Relaxed surfaces of CO2Sc3 (Fddd)

Miller indices refer to the conventional cell with roughly a = 6.4 Å, b = 9.0 Å, c = 19.2 Å. A slab's termination, or an adsorbate's site, needn't be the most stable one. Unless it was free, the lattice is the bulk crystal's, which may come from another functional.

A (010) slab (10 C, 20 O and 30 Sc atoms), relaxed in r2SCAN:
60
Lattice="6.4003 0 0 -3.2001 9.5939 0 0 0 24.0267" pbc="T T F"
O 0.852 2.403 7.521
O 3.948 2.394 7.521
O 0.828 5.572 7.531
C 3.985 5.574 7.479
C -2.385 8.816 7.479
O 0.772 8.819 7.531
Sc 2.352 0.754 7.585
Sc 5.615 0.77 7.586
Sc -0.815 4.027 7.586
Sc 2.448 4.043 7.585
Sc -0.852 7.198 7.553
Sc 2.452 7.193 7.553
O 2.396 0.803 9.712
C 5.603 0.796 9.74
C -0.803 4.001 9.74
O 2.405 3.994 9.712
Sc 4.033 5.573 9.739
O -0.804 7.203 9.718
O 2.404 7.188 9.718
Sc -2.433 8.818 9.739
Sc 0.742 2.4 9.784
Sc 4.059 2.397 9.784
Sc 0.776 5.574 9.802
Sc 0.824 8.816 9.802
Sc 2.421 0.766 12.045
Sc 5.579 0.766 11.982
O 0.8 2.388 12.013
O 4 2.409 12.013
Sc -0.779 4.031 11.982
Sc 2.379 4.031 12.045
C 0.8 5.593 12.013
O 4 5.605 12.013
Sc -0.746 7.195 12.013
Sc 2.346 7.195 12.013
O -2.4 8.786 12.013
C 0.8 8.798 12.013
Sc 0.858 2.4 14.243
Sc 3.942 2.397 14.243
Sc 0.824 5.574 14.225
Sc 0.776 8.816 14.225
C 2.397 0.796 14.286
O 5.605 0.803 14.315
O -0.804 3.994 14.315
C 2.403 4.001 14.286
Sc 3.968 5.573 14.288
O -0.804 7.188 14.309
O 2.404 7.203 14.309
Sc -2.368 8.818 14.288
Sc 2.386 0.77 16.441
Sc 5.648 0.754 16.441
Sc -0.848 4.043 16.441
Sc 2.415 4.027 16.441
O 0.748 2.403 16.506
O 4.053 2.394 16.506
O 0.772 5.572 16.496
C 4.016 5.574 16.548
Sc -0.852 7.193 16.474
Sc 2.452 7.198 16.474
C -2.416 8.816 16.548
O 0.828 8.819 16.496

A (010) slab with Sc6O4 beyond the crystal's formula (18 C, 40 O and 60 Sc atoms), relaxed in r2SCAN:
118
Lattice="6.4003 0 0 0 19.1877 0 0 0 24.0267" pbc="T T F"
O 2.369 0.772 7.531
C 5.615 0.778 7.481
O 2.43 4.029 7.534
C 5.585 4.022 7.481
O 2.452 7.197 7.525
O 5.549 7.199 7.524
C 2.422 10.412 7.469
O 5.58 10.417 7.526
Sc 4.006 11.943 7.546
Sc 0.81 11.957 7.54
O 5.636 13.621 7.515
O 5.644 16.748 7.515
O 2.345 16.767 7.523
Sc 0.746 2.389 7.551
Sc 4.054 2.394 7.551
Sc 0.784 5.57 7.586
Sc 4.05 5.554 7.586
Sc 0.824 8.827 7.584
Sc 3.952 8.837 7.593
Sc 0.791 15.202 7.578
Sc 4.038 15.207 7.568
Sc 0.759 18.428 7.583
Sc 4.007 18.414 7.581
Sc 5.566 0.767 9.734
O 0.795 2.388 9.718
O 4.004 2.402 9.717
Sc 5.633 4.02 9.741
C 0.797 5.594 9.74
O 4.006 5.601 9.71
C 0.806 8.803 9.738
O 3.994 8.791 9.715
Sc 2.368 10.387 9.729
O 0.806 12.001 9.734
O 3.995 11.985 9.732
O 0.807 15.199 9.737
C 3.983 15.17 9.724
O 0.793 18.384 9.712
C 4 18.388 9.738
Sc 2.424 0.773 9.8
Sc 2.376 4.019 9.802
Sc 2.341 7.202 9.781
Sc 5.661 7.205 9.778
Sc 5.626 10.384 9.799
Sc 2.42 13.612 9.815
Sc 5.578 13.614 9.79
Sc 2.457 16.771 9.77
Sc 5.544 16.769 9.778
C 2.4 0.788 12.013
O 5.6 0.798 12.013
Sc 0.852 2.4 12.013
Sc 3.948 2.4 12.013
C 2.4 4 12.013
O 5.6 3.989 12.013
Sc 0.82 5.56 11.981
Sc 3.98 5.56 12.045
O 2.4 7.211 12.013
O 5.6 7.189 12.013
Sc 0.778 8.834 11.979
Sc 4.023 8.834 12.048
O 2.4 10.403 12.013
C 5.6 10.383 12.013
Sc 0.741 11.99 12.015
Sc 4.059 11.99 12.012
O 2.4 13.576 12.013
C 5.6 13.596 12.013
Sc 0.771 15.164 12.047
Sc 4.03 15.164 11.98
O 2.4 16.782 12.013
O 5.6 16.809 12.013
Sc 3.977 18.416 11.975
Sc 0.823 18.416 12.052
Sc 2.377 0.773 14.227
Sc 2.424 4.019 14.225
Sc 2.459 7.202 14.246
Sc 5.539 7.205 14.249
Sc 5.574 10.384 14.227
Sc 2.38 13.612 14.212
Sc 5.622 13.614 14.236
Sc 5.656 16.769 14.249
Sc 5.634 0.767 14.293
O 0.796 2.402 14.309
O 4.005 2.388 14.309
Sc 5.568 4.02 14.286
O 0.794 5.601 14.317
C 4.003 5.594 14.286
O 0.806 8.791 14.312
C 3.994 8.803 14.289
Sc 2.432 10.387 14.297
O 0.805 11.985 14.294
O 3.995 12.001 14.293
C 0.818 15.17 14.303
O 3.993 15.199 14.289
Sc 2.343 16.771 14.257
C 0.8 18.388 14.289
O 4.007 18.384 14.315
Sc 0.75 5.554 16.441
Sc 4.016 5.57 16.441
Sc 0.848 8.837 16.434
Sc 3.976 8.827 16.443
Sc 4.009 15.202 16.449
Sc 0.793 18.414 16.446
Sc 4.042 18.428 16.443
O 2.431 0.772 16.496
C 5.585 0.778 16.545
Sc 0.747 2.394 16.476
Sc 4.054 2.389 16.475
O 2.37 4.029 16.492
C 5.616 4.022 16.545
O 2.348 7.197 16.501
O 5.651 7.199 16.503
O 5.621 10.417 16.501
Sc 0.794 11.943 16.48
Sc 3.99 11.957 16.487
O 5.565 13.621 16.511
Sc 0.762 15.207 16.459
O 5.557 16.748 16.512
O 2.455 16.767 16.504
C 2.378 10.412 16.558

A (010) slab with Sc6O4 beyond the crystal's formula (8 C, 20 O and 30 Sc atoms), relaxed in r2SCAN:
58
Lattice="6.4003 0 0 -3.2001 9.5939 0 0 0 24.0267" pbc="T T F"
O 2.377 0.822 7.522
C 5.621 0.82 7.466
Sc 0.804 2.34 7.543
Sc 4.009 2.352 7.537
O 2.439 4.03 7.514
O -0.854 7.172 7.517
O 2.442 7.162 7.511
Sc 0.837 5.624 7.567
Sc 3.989 5.617 7.578
Sc -2.441 8.83 7.587
Sc 0.815 8.82 7.577
Sc 5.567 0.783 9.724
O 0.794 2.388 9.731
O 4.006 2.403 9.732
C 0.783 5.579 9.724
O 4.007 5.608 9.738
O -2.408 8.79 9.718
C 0.803 8.799 9.735
Sc 2.426 0.784 9.799
Sc -0.78 4.018 9.816
Sc 2.378 4.021 9.79
Sc -0.741 7.185 9.766
Sc 2.344 7.184 9.776
C 2.4 0.783 12.013
O 5.6 0.801 12.013
Sc 0.857 2.396 12.012
Sc 3.943 2.396 12.015
O -0.8 3.982 12.013
C 2.4 4.001 12.013
Sc 0.829 5.57 11.98
Sc 3.971 5.57 12.047
O -0.8 7.193 12.013
O 2.4 7.218 12.013
Sc 0.777 8.827 11.972
Sc -2.377 8.827 12.055
Sc 2.375 0.784 14.228
Sc -0.82 4.018 14.211
Sc 2.422 4.021 14.237
Sc 5.633 0.783 14.303
O 0.795 2.403 14.295
O 4.007 2.388 14.295
O 0.794 5.608 14.289
C 4.017 5.579 14.303
Sc -0.859 7.185 14.261
Sc 2.456 7.184 14.251
C -2.403 8.799 14.292
O 0.808 8.79 14.309
Sc 0.812 5.617 16.449
Sc -2.416 8.82 16.45
Sc 0.841 8.83 16.439
O 2.423 0.822 16.505
Sc 3.996 2.34 16.483
Sc 0.792 2.352 16.49
O 2.361 4.03 16.513
Sc 3.963 5.624 16.46
O -0.746 7.172 16.51
O 2.358 7.162 16.516
C 5.58 0.82 16.561

A (010) slab with CSc3 beyond the crystal's formula (20 C, 38 O and 60 Sc atoms), relaxed in r2SCAN:
118
Lattice="6.4003 0 0 0 19.1877 0 0 0 24.0267" pbc="T T F"
O 2.377 0.813 7.535
C 5.622 0.798 7.483
O 2.43 4.032 7.538
C 5.587 4.032 7.487
O 2.454 7.189 7.529
O 5.549 7.201 7.526
C 2.415 10.358 7.487
O 5.572 10.354 7.536
C 2.386 13.6 7.482
O 5.627 13.594 7.525
Sc 4.036 15.11 7.547
O 5.667 16.785 7.523
Sc 0.746 18.463 7.548
Sc 4.051 18.457 7.543
Sc 0.758 2.412 7.556
Sc 4.048 2.415 7.559
Sc 0.786 5.57 7.589
Sc 4.049 5.554 7.589
Sc 0.813 8.819 7.59
Sc 3.954 8.834 7.59
Sc 0.855 11.978 7.553
Sc 3.947 11.972 7.556
Sc 0.801 15.106 7.551
Sc 5.574 0.773 9.742
O 0.799 2.397 9.722
O 4.003 2.413 9.723
Sc 5.634 4.022 9.742
C 0.798 5.594 9.744
O 4.005 5.602 9.714
C 0.803 8.797 9.744
O 3.995 8.789 9.714
Sc 2.367 10.369 9.742
O 0.805 11.995 9.721
O 3.995 11.978 9.721
Sc 2.433 13.63 9.723
O 0.799 15.178 9.722
C 4.002 15.187 9.729
O 0.788 18.401 9.723
C 4.004 18.393 9.729
Sc 2.426 0.762 9.793
Sc 2.377 4.022 9.806
Sc 2.341 7.193 9.789
Sc 5.658 7.196 9.79
Sc 5.625 10.37 9.805
Sc 5.583 13.614 9.805
Sc 2.444 16.79 9.814
Sc 5.546 16.793 9.755
C 2.4 0.796 12.013
O 5.6 0.82 12.013
Sc 0.855 2.398 12.015
Sc 3.945 2.398 12.012
C 2.4 3.999 12.013
O 5.6 3.988 12.013
Sc 0.82 5.566 11.983
Sc 3.98 5.566 12.043
O 2.4 7.207 12.013
O 5.6 7.185 12.013
Sc 0.778 8.825 11.983
Sc 4.022 8.825 12.044
O 2.4 10.405 12.013
C 5.6 10.389 12.013
Sc 0.745 11.994 12.015
Sc 4.055 11.994 12.012
O 2.4 13.582 12.013
C 5.6 13.589 12.013
Sc 0.771 15.157 12.046
Sc 4.029 15.157 11.98
O 2.4 16.775 12.013
O 5.6 16.8 12.013
Sc 0.814 18.424 12.046
Sc 3.986 18.424 11.981
Sc 2.375 0.762 14.234
Sc 2.424 4.022 14.221
Sc 2.459 7.193 14.238
Sc 5.542 7.196 14.237
Sc 5.576 10.37 14.222
Sc 5.618 13.614 14.222
Sc 2.356 16.79 14.213
Sc 5.627 0.773 14.285
O 0.797 2.413 14.304
O 4.001 2.397 14.305
Sc 5.566 4.022 14.285
O 0.796 5.602 14.313
C 4.002 5.594 14.283
O 0.805 8.789 14.313
C 3.997 8.797 14.283
Sc 2.434 10.369 14.285
O 0.806 11.978 14.305
O 3.995 11.995 14.306
Sc 2.367 13.63 14.304
C 0.798 15.187 14.298
O 4.001 15.178 14.305
Sc 5.654 16.793 14.272
C 0.796 18.393 14.298
O 4.012 18.401 14.304
Sc 0.751 5.554 16.438
Sc 4.015 5.57 16.437
Sc 0.846 8.834 16.437
Sc 3.987 8.819 16.437
O 2.423 0.813 16.491
C 5.579 0.798 16.544
Sc 0.752 2.415 16.468
Sc 4.042 2.412 16.471
O 2.37 4.032 16.489
C 5.614 4.032 16.539
O 2.346 7.189 16.498
O 5.652 7.201 16.501
C 2.385 10.358 16.539
O 5.628 10.354 16.491
Sc 0.853 11.972 16.471
Sc 3.945 11.978 16.473
C 2.414 13.6 16.545
O 5.574 13.594 16.502
Sc 0.764 15.11 16.48
Sc 3.999 15.106 16.476
O 5.534 16.785 16.504
Sc 0.749 18.457 16.484
Sc 4.054 18.463 16.479

A (010) slab with Sc6O2 beyond the crystal's formula (18 C, 38 O and 60 Sc atoms), relaxed in r2SCAN:
116
Lattice="6.4003 0 0 0 19.1877 0 0 0 24.0267" pbc="T T F"
O 2.374 0.8 7.536
C 5.618 0.801 7.488
O 2.429 4.029 7.537
C 5.585 4.025 7.483
O 2.447 7.176 7.525
O 5.548 7.189 7.528
C 2.419 10.384 7.473
O 5.575 10.375 7.525
Sc 0.816 11.897 7.518
Sc 3.993 11.88 7.524
Sc 4.002 15.296 7.54
O 2.355 16.801 7.507
O 5.651 16.801 7.523
Sc 0.749 2.399 7.552
Sc 4.054 2.4 7.551
Sc 0.784 5.569 7.587
Sc 4.048 5.551 7.585
Sc 0.815 8.797 7.591
Sc 3.953 8.802 7.6
Sc 0.804 15.275 7.569
Sc 4.016 18.439 7.583
Sc 0.761 18.453 7.584
Sc 5.568 0.774 9.74
O 0.797 2.394 9.721
O 4.005 2.408 9.72
Sc 5.633 4.021 9.741
C 0.796 5.589 9.744
O 4.005 5.595 9.712
C 0.802 8.791 9.743
O 3.995 8.775 9.721
Sc 2.365 10.378 9.734
O 0.821 11.984 9.745
O 3.98 11.971 9.73
O 0.813 15.221 9.75
C 3.984 15.172 9.702
O 0.795 18.396 9.713
C 4.003 18.398 9.742
Sc 2.425 0.777 9.803
Sc 2.376 4.019 9.805
Sc 2.34 7.197 9.786
Sc 5.659 7.199 9.787
Sc 5.626 10.379 9.803
Sc 2.416 13.614 9.772
Sc 5.599 13.604 9.802
Sc 2.453 16.781 9.777
Sc 5.543 16.774 9.787
C 2.4 0.793 12.013
O 5.6 0.802 12.013
Sc 0.853 2.402 12.013
Sc 3.948 2.402 12.013
C 2.4 4 12.013
O 5.6 3.988 12.013
Sc 0.82 5.556 11.982
Sc 3.98 5.556 12.045
O 2.4 7.206 12.013
O 5.6 7.185 12.013
Sc 0.779 8.829 11.981
Sc 4.021 8.829 12.046
O 2.4 10.393 12.013
C 5.6 10.383 12.013
Sc 0.751 11.989 12.017
Sc 4.049 11.989 12.009
O 2.4 13.575 12.013
C 5.6 13.593 12.013
Sc 0.782 15.159 12.046
Sc 4.018 15.159 11.98
O 2.4 16.787 12.013
O 5.6 16.807 12.013
Sc 0.823 18.418 12.05
Sc 3.977 18.418 11.977
Sc 2.375 0.777 14.223
Sc 2.424 4.019 14.222
Sc 2.46 7.197 14.241
Sc 5.541 7.199 14.24
Sc 5.574 10.379 14.224
Sc 5.601 13.604 14.225
Sc 2.347 16.781 14.25
Sc 5.658 16.774 14.24
Sc 5.632 0.774 14.287
O 0.795 2.408 14.306
O 4.004 2.394 14.306
Sc 5.568 4.021 14.285
O 0.795 5.595 14.315
C 4.004 5.589 14.283
O 0.805 8.775 14.306
C 3.999 8.791 14.284
Sc 2.435 10.378 14.293
O 0.82 11.971 14.297
O 3.979 11.984 14.281
Sc 2.384 13.614 14.255
C 0.816 15.172 14.325
O 3.987 15.221 14.277
C 0.798 18.398 14.285
O 4.005 18.396 14.313
Sc 0.753 5.551 16.442
Sc 4.016 5.569 16.44
Sc 0.847 8.802 16.426
Sc 3.985 8.797 16.436
Sc 0.784 18.439 16.443
Sc 4.039 18.453 16.443
O 2.427 0.8 16.491
C 5.582 0.801 16.539
Sc 0.746 2.4 16.475
Sc 4.051 2.399 16.475
O 2.371 4.029 16.49
C 5.616 4.025 16.543
O 2.353 7.176 16.502
O 5.652 7.189 16.498
O 5.626 10.375 16.501
Sc 0.808 11.88 16.503
Sc 3.984 11.897 16.508
Sc 0.798 15.296 16.487
Sc 3.996 15.275 16.458
O 2.445 16.801 16.519
O 5.549 16.801 16.504
C 2.381 10.384 16.553

A (010) slab with Sc18O12 beyond the crystal's formula (14 C, 40 O and 60 Sc atoms), relaxed in r2SCAN:
114
Lattice="6.4003 0 0 0 19.1877 0 0 0 24.0267" pbc="T T F"
O 2.378 0.818 7.528
C 5.621 0.819 7.466
Sc 4.006 2.349 7.544
O 2.443 4.019 7.509
O 2.448 7.185 7.508
O 5.562 7.213 7.511
O 5.579 10.403 7.515
O 5.614 13.592 7.52
O 2.344 16.758 7.513
O 5.637 16.755 7.514
Sc 0.809 2.338 7.551
Sc 0.847 5.625 7.566
Sc 3.978 5.622 7.584
Sc 0.762 8.764 7.566
Sc 4.03 8.766 7.589
Sc 0.747 12.015 7.555
Sc 4.048 11.985 7.556
Sc 0.78 15.214 7.587
Sc 4.031 15.22 7.567
Sc 0.757 18.421 7.59
Sc 4.016 18.412 7.579
Sc 5.567 0.782 9.726
O 0.794 2.388 9.734
O 4.006 2.403 9.734
C 0.789 5.582 9.725
O 4.008 5.607 9.743
C 0.817 8.811 9.722
O 3.997 8.78 9.744
O 0.803 15.21 9.743
C 3.978 15.172 9.722
O 0.79 18.383 9.72
C 4.003 18.391 9.737
Sc 2.425 0.783 9.801
Sc 2.379 4.025 9.787
Sc 5.625 4.027 9.803
Sc 2.347 7.199 9.765
Sc 5.659 7.196 9.766
Sc 2.378 10.389 9.767
Sc 5.623 10.379 9.788
O 0.794 12 9.758
O 4.004 11.981 9.757
Sc 2.416 13.588 9.785
Sc 5.578 13.603 9.792
Sc 2.457 16.776 9.768
Sc 5.54 16.775 9.778
C 2.4 0.785 12.013
O 5.6 0.804 12.013
Sc 0.856 2.396 12.012
Sc 3.944 2.396 12.015
C 2.4 4.005 12.013
O 5.6 3.986 12.013
Sc 0.83 5.576 11.975
O 2.4 7.214 12.013
O 5.6 7.187 12.013
Sc 0.776 8.823 11.972
O 2.4 10.404 12.013
C 5.6 10.378 12.013
Sc 0.742 11.99 12.013
Sc 4.058 11.99 12.013
O 2.4 13.575 12.013
C 5.6 13.601 12.013
Sc 0.775 15.157 12.049
Sc 4.025 15.157 11.977
O 2.4 16.78 12.013
O 5.6 16.806 12.013
Sc 3.977 18.42 11.973
Sc 3.97 5.576 12.052
Sc 4.025 8.823 12.055
Sc 0.824 18.42 12.054
Sc 2.375 0.783 14.225
Sc 2.421 4.025 14.24
Sc 5.575 4.027 14.224
Sc 5.577 10.379 14.239
Sc 2.384 13.588 14.242
Sc 5.622 13.603 14.235
Sc 5.661 16.775 14.249
Sc 5.633 0.782 14.301
O 0.794 2.403 14.292
O 4.006 2.388 14.293
O 0.793 5.607 14.284
C 4.012 5.582 14.302
Sc 2.453 7.199 14.262
Sc 5.542 7.196 14.26
O 0.803 8.78 14.283
C 3.983 8.811 14.305
Sc 2.422 10.389 14.259
O 0.796 11.981 14.27
O 4.007 12 14.268
C 0.822 15.172 14.305
O 3.997 15.21 14.284
Sc 2.343 16.776 14.259
C 0.798 18.391 14.29
O 4.01 18.383 14.306
Sc 0.822 5.622 16.443
Sc 0.77 8.766 16.438
Sc 4.02 15.214 16.439
Sc 0.784 18.412 16.448
Sc 4.044 18.421 16.437
O 2.423 0.818 16.499
Sc 0.794 2.349 16.482
Sc 3.991 2.338 16.476
O 2.358 4.019 16.518
Sc 3.953 5.625 16.46
O 2.352 7.185 16.519
O 5.638 7.213 16.515
Sc 4.039 8.764 16.461
O 5.622 10.403 16.512
Sc 0.752 11.985 16.47
Sc 4.053 12.015 16.471
O 5.586 13.592 16.507
Sc 0.769 15.22 16.46
O 2.456 16.758 16.514
O 5.564 16.755 16.513
C 5.58 0.819 16.561
